Relaxed structures: P63mc BeO(10-10) on R-3m CuCrO2(11-20)

5 cells of BeO(10-10) on 2 of CuCrO2(11-20), with [1-213] along [1-100]; the film is strained by +0.3% and −1.5% in the plane and +0.3% along its normal. The learned potential PET-MAD placed the film on the substrate, for up to three pairs of terminations. DFT then relaxed up to 6 Å on each side of the interface, with the rest of the substrate held and the rest of the film rigid, and the same atoms of each slab alone.

The interface (70 Be, 26 Cr, 26 Cu and 122 O atoms), relaxed in r2SCAN+rVV10:
244
Lattice="5.0591 0 0 -1.775 11.4628 0 0 0 48" pbc="T T F"
O 2.344 1.85 6.811
O 4.363 3.868 6.805
O -1.073 7.581 6.811
O 0.946 9.6 6.805
Cu -0.884 5.724 6.942
Cu 0.758 11.456 6.942
Cr 0.822 2.858 7
Cr 2.464 8.589 7
Cr 3.351 2.863 8.192
Cr -0.066 8.595 8.192
O 1.717 3.898 8.35
O 3.359 9.629 8.35
O -0.073 1.826 8.353
Cu 1.638 5.728 8.425
O 1.569 7.558 8.353
Cu 3.28 11.459 8.425
O 2.498 1.856 9.784
Cr 0.822 2.864 9.834
O 4.206 3.872 9.781
Cu -0.88 5.73 9.795
O -0.919 7.587 9.784
Cr 2.464 8.595 9.834
O 0.789 9.603 9.781
Cu 0.762 11.461 9.795
Cu 0.001 -0.001 11.296
O -0.021 1.848 11.295
Cr 3.35 2.867 11.253
O 1.665 3.882 11.294
Cu 1.643 5.731 11.296
O 1.621 7.58 11.295
Cr -0.067 8.598 11.253
O 3.307 9.613 11.294
Cu 2.53 0 12.758
O 2.521 1.839 12.758
Cr 0.821 2.866 12.758
O 4.18 3.892 12.758
Cu -0.888 5.731 12.758
O -0.896 7.571 12.758
Cr 2.463 8.597 12.758
O 0.763 9.623 12.758
Cu 0 0 14.243
O -0.008 1.839 14.243
Cr 3.351 2.866 14.243
O 1.65 3.892 14.243
Cu 1.642 5.731 14.243
O 1.634 7.571 14.243
Cr -0.066 8.597 14.243
O 3.292 9.623 14.243
Cu 2.53 0 15.727
O 2.521 1.839 15.727
Cr 0.821 2.866 15.727
O 4.18 3.892 15.727
Cu -0.888 5.731 15.727
O -0.896 7.571 15.727
Cr 2.463 8.597 15.727
O 0.763 9.623 15.727
Cu 0 0 17.212
O -0.008 1.839 17.212
Cr 3.351 2.866 17.212
O 1.65 3.892 17.212
Cu 1.642 5.731 17.212
O 1.634 7.571 17.212
Cr -0.066 8.597 17.212
O 3.292 9.623 17.212
Cu 2.53 0 18.697
O 2.521 1.839 18.697
Cr 0.821 2.866 18.697
O 4.18 3.892 18.697
Cu -0.888 5.731 18.697
O -0.896 7.571 18.697
Cr 2.463 8.597 18.697
O 0.763 9.623 18.697
O -0.014 1.823 20.166
Cr 3.349 2.856 20.185
O 1.639 3.872 20.204
Cu 1.635 5.711 20.19
O 1.635 7.553 20.167
Cr -0.058 8.59 20.18
O 3.288 9.604 20.199
Cu 3.276 11.443 20.186
O 2.514 1.798 21.601
O -0.885 7.53 21.586
Cu 0.758 11.411 21.646
Cr 0.806 2.813 21.658
O 4.17 3.832 21.71
Cu 4.171 5.678 21.652
Cr 2.465 8.538 21.658
O 0.78 9.571 21.699
O -0.046 1.748 23.128
Cu 1.647 5.63 23.137
O 1.632 7.482 23.149
Cu 3.283 11.368 23.102
Cr 3.315 2.713 23.188
O 1.616 3.778 23.216
Cr -0.077 8.443 23.17
O 3.28 9.53 23.191
O 2.342 1.451 24.244
O -1.07 7.258 24.211
Cu 4.139 5.466 24.324
Cu 0.701 11.099 24.45
Cr 0.929 2.63 24.577
Cr 2.556 8.457 24.591
O 4.125 3.644 24.792
O 0.747 9.23 24.849
Be 3.409 3.702 26.285
O 1.935 2.944 26.381
Be 0.506 8.464 26.4
O 2.993 9.771 26.404
O 0.659 5.248 26.515
O 3.376 0.613 26.562
Be 1.937 6.021 26.683
O -0.703 7.559 26.651
Be -0.787 10.601 26.652
Be 4.599 1.408 26.833
O 1.803 7.55 27.077
O 0.827 0.621 27.204
Be 2.219 1.516 27.154
O 4.512 2.901 27.248
Be 0.856 3.831 27.195
O 3.175 5.186 27.157
Be -0.498 6.113 27.175
Be 1.817 10.644 27.187
Be 3.214 8.37 27.252
O 0.414 9.835 27.298
O 2.658 1.786 28.781
Be 4.041 2.666 28.816
O 1.316 4.061 28.786
Be 2.716 4.918 28.764
O -0.051 6.356 28.817
Be 1.304 7.236 28.782
O 3.614 8.671 28.832
Be -0.042 9.509 28.827
O 2.288 10.938 28.8
Be 0.379 0.336 28.855
O 2.466 6.361 29.534
Be 2.915 0.36 29.558
O 0.136 1.774 29.571
Be 1.538 2.653 29.563
O 3.84 4.074 29.574
Be 0.186 4.945 29.564
Be 3.866 7.227 29.562
O 1.101 8.647 29.571
Be 2.491 9.523 29.583
O -0.253 10.951 29.588
O 3.357 0.629 31.124
Be 4.749 1.5 31.128
O 1.99 2.922 31.124
Be 3.382 3.792 31.128
O 0.623 5.214 31.124
Be 2.015 6.085 31.128
O -0.744 7.507 31.124
Be 0.648 8.377 31.128
O 2.949 9.8 31.124
Be -0.719 10.67 31.128
O 0.827 0.63 31.911
Be 2.22 1.5 31.907
O 4.52 2.922 31.911
Be 0.853 3.792 31.907
O 3.153 5.215 31.911
Be -0.514 6.085 31.907
O 1.786 7.507 31.911
Be 3.178 8.377 31.907
O 0.419 9.8 31.911
Be 1.811 10.67 31.907
Be 0.373 0.353 33.464
O 2.673 1.776 33.46
Be 4.065 2.646 33.464
O 1.307 4.068 33.46
Be 2.699 4.938 33.464
O -0.06 6.361 33.46
Be 1.332 7.231 33.464
O 3.632 8.653 33.46
Be -0.035 9.524 33.464
O 2.265 10.946 33.46
Be 2.903 0.353 34.243
O 0.144 1.776 34.247
Be 1.536 2.646 34.243
O 3.836 4.068 34.247
Be 0.169 4.938 34.243
O 2.47 6.361 34.247
Be 3.862 7.231 34.243
O 1.103 8.654 34.247
Be 2.495 9.524 34.243
O -0.264 10.946 34.247
O 3.357 0.629 35.797
Be 4.749 1.5 35.8
O 1.99 2.922 35.797
Be 3.382 3.792 35.8
O 0.623 5.214 35.797
Be 2.015 6.085 35.8
O -0.744 7.507 35.797
Be 0.648 8.377 35.8
O 2.949 9.8 35.797
Be -0.719 10.67 35.8
O 0.827 0.63 36.584
Be 2.22 1.5 36.579
O 4.52 2.922 36.584
Be 0.853 3.792 36.579
O 3.153 5.215 36.584
Be -0.514 6.085 36.579
O 1.786 7.507 36.584
Be 3.178 8.377 36.579
O 0.419 9.8 36.584
Be 1.811 10.67 36.579
Be 0.382 0.358 38.144
O 2.678 1.777 38.132
Be 4.075 2.651 38.144
O 1.312 4.07 38.132
Be 2.708 4.944 38.144
O -0.055 6.362 38.132
Be 1.341 7.236 38.144
O 3.637 8.655 38.132
Be -0.026 9.529 38.144
O 2.27 10.948 38.132
Be 2.892 0.345 38.867
O 0.148 1.779 38.903
Be 1.525 2.637 38.867
O 3.84 4.071 38.903
Be 0.158 4.93 38.867
O 2.473 6.364 38.903
Be 3.851 7.222 38.867
O 1.107 8.657 38.903
Be 2.484 9.515 38.867
O -0.26 10.949 38.903
O 3.362 0.628 40.489
O 1.996 2.921 40.489
O 0.629 5.214 40.489
O -0.738 7.506 40.489
O 2.954 9.799 40.489
Be 4.758 1.51 40.561
Be 3.391 3.802 40.561
Be 2.024 6.095 40.561
Be 0.658 8.387 40.561
Be -0.709 10.68 40.561
Be 2.102 1.425 40.975
Be 0.735 3.718 40.975
Be -0.632 6.011 40.975
Be 3.061 8.303 40.975
Be 1.694 10.596 40.975
O 0.846 0.645 41.208
O 4.538 2.937 41.208
O 3.171 5.23 41.208
O 1.804 7.522 41.208
O 0.438 9.815 41.208

The strained slab of P63mc BeO(10-10) alone (70 Be and 70 O atoms), relaxed in r2SCAN+rVV10:
140
Lattice="5.0591 0 0 -1.775 11.4628 0 0 0 28" pbc="T T F"
O 3.38 0.629 6.636
O 2.013 2.922 6.636
O 0.646 5.215 6.636
O -0.721 7.507 6.636
O 2.971 9.8 6.636
Be 4.632 1.412 6.859
Be 3.266 3.704 6.86
Be 1.899 5.997 6.859
Be 0.532 8.289 6.86
Be -0.835 10.582 6.86
Be 2.231 1.494 7.275
Be 0.865 3.787 7.275
Be -0.502 6.079 7.275
Be 3.19 8.372 7.275
Be 1.823 10.664 7.275
O 0.833 0.614 7.352
O 4.525 2.907 7.352
O 3.158 5.199 7.352
O 1.791 7.492 7.352
O 0.424 9.784 7.352
O 2.68 1.765 8.945
O 1.313 4.058 8.945
O -0.054 6.351 8.945
O 3.639 8.643 8.945
O 2.272 10.936 8.945
Be 0.366 0.332 8.977
Be 4.059 2.625 8.977
Be 2.692 4.917 8.977
Be 1.325 7.21 8.977
Be -0.042 9.502 8.977
Be 2.917 0.346 9.704
O 0.149 1.763 9.717
Be 1.55 2.639 9.704
O 3.841 4.056 9.717
Be 0.183 4.932 9.704
O 2.475 6.348 9.717
Be 3.876 7.224 9.704
O 1.108 8.641 9.717
Be 2.509 9.517 9.704
O -0.259 10.934 9.717
O 3.36 0.616 11.271
Be 4.752 1.486 11.274
O 1.993 2.909 11.271
Be 3.385 3.779 11.274
O 0.627 5.201 11.271
Be 2.019 6.072 11.274
O -0.74 7.494 11.271
Be 0.652 8.364 11.274
O 2.952 9.787 11.271
Be -0.715 10.657 11.274
O 0.831 0.617 12.057
Be 2.223 1.486 12.053
O 4.523 2.909 12.057
Be 0.856 3.779 12.053
O 3.156 5.202 12.057
Be -0.511 6.072 12.053
O 1.79 7.494 12.057
Be 3.181 8.364 12.053
O 0.423 9.787 12.057
Be 1.815 10.657 12.053
Be 0.377 0.34 13.61
O 2.677 1.763 13.607
Be 4.069 2.633 13.61
O 1.31 4.055 13.607
Be 2.702 4.925 13.61
O -0.057 6.348 13.607
Be 1.335 7.218 13.61
O 3.635 8.64 13.607
Be -0.032 9.511 13.61
O 2.269 10.933 13.607
Be 2.906 0.34 14.389
O 0.147 1.763 14.394
Be 1.54 2.633 14.389
O 3.84 4.055 14.394
Be 0.173 4.925 14.389
O 2.473 6.348 14.394
Be 3.865 7.218 14.389
O 1.106 8.64 14.394
Be 2.498 9.511 14.389
O -0.261 10.933 14.394
O 3.36 0.616 15.943
Be 4.752 1.486 15.947
O 1.993 2.909 15.943
Be 3.385 3.779 15.947
O 0.627 5.201 15.943
Be 2.019 6.072 15.947
O -0.74 7.494 15.943
Be 0.652 8.364 15.947
O 2.952 9.787 15.943
Be -0.715 10.657 15.947
O 0.831 0.617 16.73
Be 2.223 1.486 16.726
O 4.523 2.909 16.73
Be 0.856 3.779 16.726
O 3.156 5.202 16.73
Be -0.511 6.072 16.726
O 1.79 7.494 16.73
Be 3.181 8.364 16.726
O 0.423 9.787 16.73
Be 1.815 10.657 16.726
Be 0.386 0.345 18.29
O 2.682 1.764 18.279
Be 4.078 2.638 18.29
O 1.315 4.057 18.279
Be 2.711 4.931 18.29
O -0.052 6.349 18.279
Be 1.344 7.223 18.29
O 3.64 8.642 18.279
Be -0.022 9.516 18.29
O 2.274 10.934 18.279
Be 2.895 0.332 19.013
O 0.151 1.766 19.05
Be 1.529 2.624 19.013
O 3.844 4.058 19.05
Be 0.162 4.917 19.013
O 2.477 6.351 19.05
Be 3.854 7.209 19.013
O 1.11 8.643 19.05
Be 2.487 9.502 19.013
O -0.257 10.936 19.05
O 3.366 0.615 20.635
O 1.999 2.908 20.635
O 0.632 5.2 20.635
O -0.735 7.493 20.635
O 2.958 9.786 20.635
Be 4.761 1.497 20.707
Be 3.394 3.789 20.707
Be 2.028 6.082 20.707
Be 0.661 8.374 20.707
Be -0.706 10.667 20.707
Be 2.105 1.412 21.122
Be 0.738 3.705 21.122
Be -0.628 5.997 21.122
Be 3.064 8.29 21.122
Be 1.697 10.582 21.122
O 0.849 0.632 21.355
O 4.541 2.924 21.355
O 3.175 5.217 21.355
O 1.808 7.509 21.355
O 0.441 9.802 21.355
